Relaxed structures: BaAuIn3

Biaxial strain was applied to BaAuIn3 in the (110) plane. Positive strain is tensile. The atoms and the rest of the lattice relaxed, so that the only stress is the imposed one.

BaAuIn3 (I4mm), relaxed in optPBE-vdW (VASP):
{"group": "I4mm", "cell": {"a": 4.851, "c": 12.365}, "sites": [["Au", "2a", 0, 0, 0.6187], ["Ba", "2a", 0, 0, 0.0047], ["In", "2a", 0, 0, 0.3944], ["In", "4b", 0, 0.5, 0.245]]}

BaAuIn3 (I4mm), -2% biaxial strain in the (110) plane, relaxed in r2SCAN (our DFT code):
{"group": "Fmm2", "cell": {"a": 6.671, "b": 6.944, "c": 11.805}, "sites": [["Au", "4a", 0, 0, 0.6237], ["Ba", "4a", 0, 0, 0.001], ["In", "4a", 0, 0, 0.3938], ["In", "8b", 0.25, 0.25, 0.2446]]}

BaAuIn3 (I4mm), -2% biaxial strain in the (110) plane, relaxed in PBEsol (our DFT code):
{"group": "Fmm2", "cell": {"a": 6.595, "b": 6.871, "c": 11.696}, "sites": [["Au", "4a", 0, 0, 0.6235], ["Ba", "4a", 0, 0, 0.0005], ["In", "4a", 0, 0, 0.3944], ["In", "8b", 0.25, 0.25, 0.2447]]}

BaAuIn3 (I4mm), -2% biaxial strain in the (110) plane, relaxed in optPBE-vdW (VASP):
{"group": "Fmm2", "cell": {"a": 6.722, "b": 6.996, "c": 12.121}, "sites": [["Au", "4a", 0, 0, 0.6205], ["Ba", "4a", 0, 0, 0.0032], ["In", "4a", 0, 0, 0.394], ["In", "8b", 0.25, 0.25, 0.2451]]}

BaAuIn3 (I4mm), -2% biaxial strain in the (110) plane, relaxed in HSE06 (our DFT code):
{"group": "Fmm2", "cell": {"a": 6.632, "b": 6.925, "c": 11.974}, "sites": [["Au", "4a", 0, 0, 0.622], ["Ba", "4a", 0, 0, 0.0016], ["In", "4a", 0, 0, 0.3947], ["In", "8b", 0.25, 0.25, 0.2448]]}

BaAuIn3 (I4mm), -1% biaxial strain in the (110) plane, relaxed in r2SCAN (our DFT code):
{"group": "Fmm2", "cell": {"a": 6.739, "b": 6.873, "c": 11.925}, "sites": [["Au", "4a", 0, 0, 0.6229], ["Ba", "4a", 0, 0, 0.0015], ["In", "4a", 0, 0, 0.3941], ["In", "8b", 0.25, 0.25, 0.2447]]}

BaAuIn3 (I4mm), -1% biaxial strain in the (110) plane, relaxed in PBEsol (our DFT code):
{"group": "Fmm2", "cell": {"a": 6.663, "b": 6.798, "c": 11.815}, "sites": [["Au", "4a", 0, 0, 0.6227], ["Ba", "4a", 0, 0, 0.001], ["In", "4a", 0, 0, 0.3948], ["In", "8b", 0.25, 0.25, 0.2447]]}

BaAuIn3 (I4mm), -1% biaxial strain in the (110) plane, relaxed in optPBE-vdW (VASP):
{"group": "Fmm2", "cell": {"a": 6.79, "b": 6.923, "c": 12.245}, "sites": [["Au", "4a", 0, 0, 0.6195], ["Ba", "4a", 0, 0, 0.0039], ["In", "4a", 0, 0, 0.3943], ["In", "8b", 0.25, 0.25, 0.2451]]}

BaAuIn3 (I4mm), -1% biaxial strain in the (110) plane, relaxed in HSE06 (our DFT code):
{"group": "Fmm2", "cell": {"a": 6.699, "b": 6.839, "c": 12.096}, "sites": [["Au", "4a", 0, 0, 0.6209], ["Ba", "4a", 0, 0, 0.0023], ["In", "4a", 0, 0, 0.395], ["In", "8b", 0.25, 0.25, 0.2448]]}

BaAuIn3 (I4mm), +1% biaxial strain in the (110) plane, relaxed in r2SCAN (our DFT code):
{"group": "Fmm2", "cell": {"a": 6.742, "b": 6.875, "c": 12.166}, "sites": [["Au", "4a", 0, 0, 0.3787], ["Ba", "4a", 0, 0, 0.997], ["In", "4a", 0, 0, 0.6058], ["In", "8b", 0.25, 0.25, 0.2553]]}

BaAuIn3 (I4mm), +1% biaxial strain in the (110) plane, relaxed in PBEsol (our DFT code):
{"group": "Fmm2", "cell": {"a": 6.665, "b": 6.797, "c": 12.054}, "sites": [["Au", "4a", 0, 0, 0.379], ["Ba", "4a", 0, 0, 0.9975], ["In", "4a", 0, 0, 0.6049], ["In", "8b", 0.25, 0.25, 0.2555]]}

BaAuIn3 (I4mm), +1% biaxial strain in the (110) plane, relaxed in optPBE-vdW (VASP):
{"group": "Fmm2", "cell": {"a": 6.799, "b": 6.928, "c": 12.492}, "sites": [["Au", "4a", 0, 0, 0.3821], ["Ba", "4a", 0, 0, 0.9944], ["In", "4a", 0, 0, 0.6055], ["In", "8b", 0.25, 0.25, 0.2551]]}

BaAuIn3 (I4mm), +1% biaxial strain in the (110) plane, relaxed in HSE06 (our DFT code):
{"group": "Fmm2", "cell": {"a": 6.71, "b": 6.835, "c": 12.34}, "sites": [["Au", "4a", 0, 0, 0.3806], ["Ba", "4a", 0, 0, 0.9961], ["In", "4a", 0, 0, 0.605], ["In", "8b", 0.25, 0.25, 0.2553]]}

BaAuIn3 (I4mm), +2% biaxial strain in the (110) plane, relaxed in r2SCAN (our DFT code):
{"group": "Fmm2", "cell": {"a": 6.68, "b": 6.943, "c": 12.286}, "sites": [["Au", "4a", 0, 0, 0.3795], ["Ba", "4a", 0, 0, 0.9961], ["In", "4a", 0, 0, 0.6058], ["In", "8b", 0.25, 0.25, 0.2554]]}

BaAuIn3 (I4mm), +2% biaxial strain in the (110) plane, relaxed in PBEsol (our DFT code):
{"group": "Fmm2", "cell": {"a": 6.602, "b": 6.865, "c": 12.173}, "sites": [["Au", "4a", 0, 0, 0.3797], ["Ba", "4a", 0, 0, 0.9965], ["In", "4a", 0, 0, 0.6048], ["In", "8b", 0.25, 0.25, 0.2556]]}

BaAuIn3 (I4mm), +2% biaxial strain in the (110) plane, relaxed in optPBE-vdW (VASP):
{"group": "Fmm2", "cell": {"a": 6.744, "b": 6.996, "c": 12.616}, "sites": [["Au", "4a", 0, 0, 0.3828], ["Ba", "4a", 0, 0, 0.9935], ["In", "4a", 0, 0, 0.6056], ["In", "8b", 0.25, 0.25, 0.2552]]}

BaAuIn3 (I4mm), +2% biaxial strain in the (110) plane, relaxed in HSE06 (our DFT code):
{"group": "Fmm2", "cell": {"a": 6.656, "b": 6.902, "c": 12.463}, "sites": [["Au", "4a", 0, 0, 0.3811], ["Ba", "4a", 0, 0, 0.9951], ["In", "4a", 0, 0, 0.6052], ["In", "8b", 0.25, 0.25, 0.2554]]}

BaAuIn3 (I4mm), +2% biaxial strain in the (110) plane, other dimensions held, relaxed in r2SCAN (our DFT code):
{"group": "Fmm2", "cell": {"a": 6.807, "b": 6.943, "c": 12.286}, "sites": [["Au", "4a", 0, 0, 0.3785], ["Ba", "4a", 0, 0, 0.9965], ["In", "4a", 0, 0, 0.6058], ["In", "8b", 0.25, 0.25, 0.2557]]}

BaAuIn3 (I4mm), +2% biaxial strain in the (110) plane, other dimensions held, relaxed in PBEsol (our DFT code):
{"group": "Fmm2", "cell": {"a": 6.73, "b": 6.865, "c": 12.173}, "sites": [["Au", "4a", 0, 0, 0.3787], ["Ba", "4a", 0, 0, 0.9969], ["In", "4a", 0, 0, 0.6048], ["In", "8b", 0.25, 0.25, 0.2559]]}

BaAuIn3 (I4mm), +2% biaxial strain in the (110) plane, other dimensions held, relaxed in optPBE-vdW (VASP):
{"group": "Fmm2", "cell": {"a": 6.859, "b": 6.996, "c": 12.616}, "sites": [["Au", "4a", 0, 0, 0.382], ["Ba", "4a", 0, 0, 0.9936], ["In", "4a", 0, 0, 0.6056], ["In", "8b", 0.25, 0.25, 0.2555]]}

BaAuIn3 (I4mm), +2% biaxial strain in the (110) plane, other dimensions held, relaxed in HSE06 (our DFT code):
{"group": "Fmm2", "cell": {"a": 6.767, "b": 6.902, "c": 12.463}, "sites": [["Au", "4a", 0, 0, 0.3805], ["Ba", "4a", 0, 0, 0.9953], ["In", "4a", 0, 0, 0.6051], ["In", "8b", 0.25, 0.25, 0.2556]]}
